Relaxed surfaces of STi2Te2 (R-3m)

Miller indices refer to the conventional cell with roughly a = 3.6 Å, c = 29.2 Å. A slab's termination, or an adsorbate's site, needn't be the most stable one. Unless it was free, the lattice is the bulk crystal's, which may come from another functional.

A (0001) slab (2 S, 4 Te and 4 Ti atoms), relaxed in r2SCAN+rVV10:
10
Lattice="3.6108 0 0 -1.8054 3.127 0 0 0 30.7058" pbc="T T F"
Te 0 0 7.34
Ti 1.805 1.042 9.184
S 0 2.085 10.457
Ti 0 0 11.733
Te 1.805 1.042 13.572
Te 0 2.085 17.134
Ti 0 0 18.972
S 1.805 1.042 20.249
Ti 0 2.085 21.522
Te 0 0 23.366
